Na2ZnCdAs2 (P-4m2)

This crystal was derived from CsCdAs (P4/nmm; itself a constructed crystal) by replacing 50% of the Cd by Zn in an ordered pattern, then replacing Cs by Na.

Structure relaxed by HSE06 in the program VASP. Also run on that structure: M11-L (VASP). Relaxed separately: r2SCAN (VASP) and the machine-learned potential PET-OMat-S.

Computing times, on virtual CPUs of a shared Intel Xeon server
Method | k-points | One run
HSE06 (VASP) | 5×5×3 | 4.7 min on 12 CPUs
r2SCAN (VASP) | 7×7×4 | 3.1 min on 1 CPU
M11-L (VASP) | 7×7×4 | 26 min on 1 CPU
M06-SX (VASP) | 4×4×2 | 2.5 min on 4 CPUs
PET-OMat-S | n/a | under 1 s on 1 CPU
One run is the wall time to compute the 6-atom cell from scratch, at fixed geometry with those k-points, plus any analysis of its bands, orbitals and charges, which differs between methods. Semilocal runs correct the energies, forces and stresses of HSE06 (VASP) for a coarse k-mesh, and a single run's time leaves them out.

M11-L is a meta-GGA of the Minnesota family, with one local exchange at short range and another at long range. M11-L typically makes a semiconductor's gap 0.6 eV too narrow.

The crystal is tetragonal (P-4m2). Its primitive cell in fractional coordinates:
a, b, c = 4.303, 4.303, 7.19 Å; α, β, γ = 90°, 90°, 90°
As 0 0.5 0.7736
As 0.5 0 0.2264
Zn 0 0 0
Cd 0.5 0.5 0
Na 0 0.5 0.355
Na 0.5 0 0.645

Property | HSE06 | r2SCAN | PET-OMat-S | M11-L
Band gap (eV) | 0.68 | 0.54 | n/a | 0.84
Formation energy (eV/atom) | −0.455 | −0.487 | −0.357 | n/a
Volume per atom (Å³) | 22.19 | 21.89 | 22.83 | n/a
Bulk modulus (GPa) | n/a | n/a | 32 | n/a
Harmonic-mean electron mass (m_e) | n/a | 0.073 | n/a | 0.124
Harmonic-mean hole mass (m_e) | n/a | 0.16 | n/a | 0.29

In HSE06 the valence edge is mainly As p; the conduction edge is mainly As s, Zn s and Na s. Local-orbital LDA in the program GPAW disagrees on the band gap, giving 0.00 eV. PBEsol in the program VASP disagrees on the band gap, giving 0.00 eV.

At 0 K, PET-OMat-S finds no imaginary vibration in a supercell of 24 atoms.